Relaxed surfaces of Cs3Zr7BCl20 (R-3c)

Miller indices refer to the conventional cell with roughly a = 12.8 Å, c = 34.7 Å. A slab's termination, or an adsorbate's site, needn't be the most stable one. Unless it was free, the lattice is the bulk crystal's, which may come from another functional.

A (01-12) slab (2 B, 40 Cl, 6 Cs and 14 Zr atoms), relaxed in r2SCAN+rVV10 with the first 36 atoms held:
62
Lattice="12.6715 0 0 0 13.6674 0 0 0 25.7999" pbc="T T F"
Cl 5.151 1.61 6.863
Cl 1.184 8.443 6.863
Cl 0.028 5.209 7.398
Cl 6.308 12.042 7.398
Cl 8.666 0.561 8.442
Cl 10.341 7.394 8.442
Zr 6.271 0.494 8.626
Zr 0.065 7.328 8.626
Cs 3.134 3.873 8.722
Cs 3.202 10.707 8.722
Cl 1.944 0.477 8.808
Cl 4.392 7.311 8.808
Cs 9.542 3.91 8.861
Cs 9.465 10.744 8.861
Cl 6.336 2.557 9.99
Cl 0 9.391 9.99
Cl 12.562 2.892 10.275
Cl 7.422 6.25 10.257
Cl 6.445 9.725 10.275
Cl 11.585 13.083 10.257
Cl 1.185 6.215 10.408
Cl 5.151 13.048 10.408
Zr 0.881 0.717 11.191
Zr 5.455 7.551 11.191
Cl 3.06 1.966 11.705
Cl 4.276 5.347 11.681
Cl 3.276 8.8 11.705
Cl 2.06 12.181 11.681
Cl 9.502 1.864 11.865
Cl 10.476 5.278 11.886
Cl 9.505 8.698 11.865
Cl 8.531 12.112 11.886
Zr 8.213 6.628 12.648
Zr 10.795 13.461 12.648
Zr 11.676 2.942 12.68
Zr 7.332 9.776 12.68
B 0.021 0.954 13.295
Cs 6.314 1.004 13.332
Cl 7.317 4.34 13.305
Cl 0.961 4.427 13.346
Cs 0.021 7.838 13.332
B 6.315 7.788 13.295
Cl 11.691 11.174 13.305
Cl 5.374 11.26 13.346
Zr 1.885 2.14 13.98
Zr 5.324 5.809 13.961
Zr 4.45 8.974 13.98
Zr 1.012 12.642 13.961
Cl 4.148 3.471 14.689
Cl 2.188 10.304 14.689
Cl 3.173 0.079 14.765
Cl 3.163 6.912 14.765
Cl 9.407 6.825 14.921
Cl 9.6 13.658 14.921
Cl 10.586 3.375 14.953
Cl 8.421 10.209 14.953
Zr 11.809 1.194 15.356
Zr 7.198 8.028 15.356
Cl 6.256 5.898 16.345
Cl 0.08 12.732 16.345
Cl 1.053 2.497 16.369
Cl 5.283 9.331 16.369

A (01-12) slab (2 B, 40 Cl, 6 Cs and 14 Zr atoms), relaxed in r2SCAN+rVV10 with the first 42 atoms held:
62
Lattice="12.6715 0 0 0 13.6674 0 0 0 25.7999" pbc="T T F"
Cl 1.053 2.489 6.927
Cl 5.282 9.323 6.927
Cl 6.262 5.889 6.957
Cl 0.074 12.723 6.957
Zr 11.804 1.191 7.935
Zr 7.203 8.025 7.935
Cl 10.585 3.375 8.345
Cl 8.422 10.208 8.345
Cl 9.408 6.818 8.378
Cl 9.599 13.652 8.378
Cl 3.173 0.068 8.538
Cl 3.163 6.901 8.538
Cl 4.159 3.458 8.621
Cl 2.177 10.292 8.621
Zr 1.886 2.129 9.318
Zr 5.329 5.807 9.342
Zr 4.45 8.963 9.318
Zr 1.007 12.641 9.342
B 0 0.96 9.991
Cs 6.336 0.96 9.991
Cl 7.309 4.34 10.029
Cl 0.973 4.413 9.953
Cs 0 7.793 9.991
B 6.336 7.793 9.991
Cl 5.362 11.246 9.953
Cl 11.698 11.174 10.029
Zr 11.676 2.942 10.62
Zr 7.332 9.776 10.62
Zr 8.213 6.628 10.651
Zr 10.795 13.461 10.651
Cl 9.502 1.864 11.434
Cl 10.476 5.278 11.414
Cl 9.505 8.698 11.434
Cl 8.531 12.112 11.414
Cl 3.06 1.966 11.595
Cl 4.276 5.347 11.619
Cl 3.276 8.8 11.595
Cl 2.06 12.181 11.619
Zr 0.881 0.717 12.108
Zr 5.455 7.551 12.108
Cl 1.185 6.215 12.892
Cl 5.151 13.048 12.892
Cl 12.548 2.895 13.027
Cl 6.459 9.728 13.027
Cl 7.448 6.258 13.057
Cl 11.559 13.091 13.057
Cl 6.361 2.514 13.441
Cl 12.646 9.348 13.441
Cs 9.532 3.856 14.444
Cs 9.475 10.69 14.444
Cl 1.936 0.469 14.492
Cl 4.4 7.303 14.492
Cs 3.162 3.85 14.586
Cs 3.174 10.684 14.586
Zr 6.256 0.414 14.732
Zr 0.08 7.247 14.732
Cl 8.652 0.485 14.942
Cl 10.355 7.319 14.942
Cl 0.05 5.103 15.908
Cl 6.285 11.937 15.908
Cl 5.085 1.484 16.488
Cl 1.251 8.318 16.488

A (01-12) slab with CO added as an adsorbate (2 B, 1 C, 40 Cl, 6 Cs, 1 O and 14 Zr atoms), relaxed in r2SCAN+rVV10 with the first 36 atoms held:
64
Lattice="12.6715 0 0 0 13.6674 0 0 0 25.7999" pbc="T T F"
Cl 5.151 1.61 6.863
Cl 1.184 8.443 6.863
Cl 0.028 5.209 7.398
Cl 6.308 12.042 7.398
Cl 8.666 0.561 8.442
Cl 10.341 7.394 8.442
Zr 6.271 0.494 8.626
Zr 0.065 7.328 8.626
Cs 3.134 3.873 8.722
Cs 3.202 10.707 8.722
Cl 1.944 0.477 8.808
Cl 4.392 7.311 8.808
Cs 9.542 3.91 8.861
Cs 9.465 10.744 8.861
Cl 6.336 2.557 9.99
Cl 0 9.391 9.99
Cl 12.562 2.892 10.275
Cl 7.422 6.25 10.257
Cl 6.445 9.725 10.275
Cl 11.585 13.083 10.257
Cl 1.185 6.215 10.408
Cl 5.151 13.048 10.408
Zr 0.881 0.717 11.191
Zr 5.455 7.551 11.191
Cl 3.06 1.966 11.705
Cl 4.276 5.347 11.681
Cl 3.276 8.8 11.705
Cl 2.06 12.181 11.681
Cl 9.502 1.864 11.865
Cl 10.476 5.278 11.886
Cl 9.505 8.698 11.865
Cl 8.531 12.112 11.886
Zr 8.213 6.628 12.648
Zr 10.795 13.461 12.648
Zr 11.676 2.942 12.68
Zr 7.332 9.776 12.68
B 0.021 0.954 13.295
Cs 6.31 1.006 13.335
Cl 7.314 4.34 13.297
Cl 0.961 4.427 13.346
Cs 0.027 7.842 13.331
B 6.311 7.787 13.284
Cl 11.691 11.174 13.304
Cl 5.371 11.259 13.337
Zr 1.885 2.141 13.98
Zr 5.33 5.811 13.972
Zr 4.457 8.975 13.991
Zr 1.011 12.642 13.961
Cl 4.147 3.467 14.685
Cl 2.183 10.303 14.684
Cl 3.173 0.078 14.764
Cl 3.163 6.912 14.761
Cl 9.425 6.806 14.884
Cl 8.428 10.236 14.916
Cl 9.601 13.658 14.921
Cl 10.584 3.374 14.953
Zr 11.809 1.194 15.356
Zr 7.222 8.035 15.402
Cl 6.234 5.866 16.336
Cl 0.081 12.732 16.345
Cl 1.052 2.498 16.369
Cl 5.251 9.351 16.36
C 8.157 8.285 17.566
O 8.611 8.409 18.593

A (01-12) slab with CO added as an adsorbate (2 B, 1 C, 40 Cl, 6 Cs, 1 O and 14 Zr atoms), relaxed in r2SCAN+rVV10 with the first 36 atoms held:
64
Lattice="12.6715 0 0 0 13.6674 0 0 0 25.7999" pbc="T T F"
Cl 5.151 1.61 6.863
Cl 1.184 8.443 6.863
Cl 0.028 5.209 7.398
Cl 6.308 12.042 7.398
Cl 8.666 0.561 8.442
Cl 10.341 7.394 8.442
Zr 6.271 0.494 8.626
Zr 0.065 7.328 8.626
Cs 3.134 3.873 8.722
Cs 3.202 10.707 8.722
Cl 1.944 0.477 8.808
Cl 4.392 7.311 8.808
Cs 9.542 3.91 8.861
Cs 9.465 10.744 8.861
Cl 6.336 2.557 9.99
Cl 0 9.391 9.99
Cl 12.562 2.892 10.275
Cl 7.422 6.25 10.257
Cl 6.445 9.725 10.275
Cl 11.585 13.083 10.257
Cl 1.185 6.215 10.408
Cl 5.151 13.048 10.408
Zr 0.881 0.717 11.191
Zr 5.455 7.551 11.191
Cl 3.06 1.966 11.705
Cl 4.276 5.347 11.681
Cl 3.276 8.8 11.705
Cl 2.06 12.181 11.681
Cl 9.502 1.864 11.865
Cl 10.476 5.278 11.886
Cl 9.505 8.698 11.865
Cl 8.531 12.112 11.886
Zr 8.213 6.628 12.648
Zr 10.795 13.461 12.648
Zr 11.676 2.942 12.68
Zr 7.332 9.776 12.68
B 0.02 0.955 13.292
Cs 6.305 1.01 13.321
Cl 7.316 4.34 13.306
Cl 0.961 4.427 13.345
Cs 0.028 7.843 13.327
B 6.314 7.788 13.295
Cl 11.691 11.174 13.304
Cl 5.375 11.26 13.347
Zr 1.881 2.14 13.983
Zr 5.323 5.808 13.961
Zr 4.45 8.975 13.98
Zr 1.009 12.645 13.963
Cl 4.15 3.472 14.691
Cl 2.19 10.303 14.69
Cl 3.172 0.08 14.765
Cl 3.162 6.913 14.765
Cl 10.581 3.385 14.941
Cl 9.406 6.824 14.922
Cl 9.592 13.651 14.909
Cl 8.423 10.208 14.954
Zr 11.798 1.197 15.373
Zr 7.198 8.028 15.355
Cl 6.255 5.899 16.347
Cl 0.087 12.72 16.343
Cl 1.062 2.505 16.367
Cl 5.284 9.332 16.37
O 10.828 1.451 17.67
C 10.387 1.557 18.708

A (01-12) slab with CO added as an adsorbate (2 B, 1 C, 40 Cl, 6 Cs, 1 O and 14 Zr atoms), relaxed in r2SCAN+rVV10 with the first 42 atoms held:
64
Lattice="12.6715 0 0 0 13.6674 0 0 0 25.7999" pbc="T T F"
Cl 1.053 2.489 6.927
Cl 5.282 9.323 6.927
Cl 6.262 5.889 6.957
Cl 0.074 12.723 6.957
Zr 11.804 1.191 7.935
Zr 7.203 8.025 7.935
Cl 10.585 3.375 8.345
Cl 8.422 10.208 8.345
Cl 9.408 6.818 8.378
Cl 9.599 13.652 8.378
Cl 3.173 0.068 8.538
Cl 3.163 6.901 8.538
Cl 4.159 3.458 8.621
Cl 2.177 10.292 8.621
Zr 1.886 2.129 9.318
Zr 5.329 5.807 9.342
Zr 4.45 8.963 9.318
Zr 1.007 12.641 9.342
B 0 0.96 9.991
Cs 6.336 0.96 9.991
Cl 7.309 4.34 10.029
Cl 0.973 4.413 9.953
Cs 0 7.793 9.991
B 6.336 7.793 9.991
Cl 5.362 11.246 9.953
Cl 11.698 11.174 10.029
Zr 11.676 2.942 10.62
Zr 7.332 9.776 10.62
Zr 8.213 6.628 10.651
Zr 10.795 13.461 10.651
Cl 9.502 1.864 11.434
Cl 10.476 5.278 11.414
Cl 9.505 8.698 11.434
Cl 8.531 12.112 11.414
Cl 3.06 1.966 11.595
Cl 4.276 5.347 11.619
Cl 3.276 8.8 11.595
Cl 2.06 12.181 11.619
Zr 0.881 0.717 12.108
Zr 5.455 7.551 12.108
Cl 1.185 6.215 12.892
Cl 5.151 13.048 12.892
Cl 12.547 2.894 13.028
Cl 6.46 9.728 13.026
Cl 7.447 6.258 13.057
Cl 11.558 13.092 13.056
Cl 6.369 2.511 13.441
Cl 12.645 9.349 13.442
Cs 9.534 3.857 14.446
Cs 9.476 10.692 14.445
Cl 1.928 0.459 14.492
Cl 4.403 7.314 14.495
Cs 3.151 3.826 14.587
Cs 3.171 10.691 14.588
Zr 6.265 0.41 14.731
Zr 0.075 7.246 14.73
Cl 8.661 0.486 14.948
Cl 10.351 7.32 14.937
Cl 0.051 5.11 15.915
Cl 6.292 11.93 15.902
Cl 5.093 1.475 16.488
Cl 1.243 8.323 16.488
C 3.742 5.833 17.403
O 4.01 6.661 18.118

A (01-12) slab with CO added as an adsorbate (2 B, 1 C, 40 Cl, 6 Cs, 1 O and 14 Zr atoms), relaxed in r2SCAN+rVV10 with the first 42 atoms held:
64
Lattice="12.6715 0 0 0 13.6674 0 0 0 25.7999" pbc="T T F"
Cl 1.053 2.489 6.927
Cl 5.282 9.323 6.927
Cl 6.262 5.889 6.957
Cl 0.074 12.723 6.957
Zr 11.804 1.191 7.935
Zr 7.203 8.025 7.935
Cl 10.585 3.375 8.345
Cl 8.422 10.208 8.345
Cl 9.408 6.818 8.378
Cl 9.599 13.652 8.378
Cl 3.173 0.068 8.538
Cl 3.163 6.901 8.538
Cl 4.159 3.458 8.621
Cl 2.177 10.292 8.621
Zr 1.886 2.129 9.318
Zr 5.329 5.807 9.342
Zr 4.45 8.963 9.318
Zr 1.007 12.641 9.342
B 0 0.96 9.991
Cs 6.336 0.96 9.991
Cl 7.309 4.34 10.029
Cl 0.973 4.413 9.953
Cs 0 7.793 9.991
B 6.336 7.793 9.991
Cl 5.362 11.246 9.953
Cl 11.698 11.174 10.029
Zr 11.676 2.942 10.62
Zr 7.332 9.776 10.62
Zr 8.213 6.628 10.651
Zr 10.795 13.461 10.651
Cl 9.502 1.864 11.434
Cl 10.476 5.278 11.414
Cl 9.505 8.698 11.434
Cl 8.531 12.112 11.414
Cl 3.06 1.966 11.595
Cl 4.276 5.347 11.619
Cl 3.276 8.8 11.595
Cl 2.06 12.181 11.619
Zr 0.881 0.717 12.108
Zr 5.455 7.551 12.108
Cl 1.185 6.215 12.892
Cl 5.151 13.048 12.892
Cl 12.547 2.899 13.024
Cl 6.46 9.728 13.029
Cl 11.569 13.067 13.032
Cl 7.448 6.253 13.056
Cl -0.001 9.349 13.453
Cl 6.262 2.643 14.005
Cs 9.554 3.824 14.422
Cs 9.511 10.658 14.408
Cl 8.638 0.331 14.479
Cl 1.763 0.422 14.502
Cl 4.395 7.301 14.49
Cs 3.054 3.796 14.623
Cs 3.179 10.696 14.61
Zr 0.077 7.244 14.73
Zr 6.206 0.321 14.842
Cl 10.352 7.308 14.923
Cl 0.022 5.098 15.915
Cl 6.492 11.855 16.006
Cl 4.419 0.893 16.363
Cl 1.248 8.297 16.498
C 7.238 1.243 16.911
O 7.688 1.667 17.852
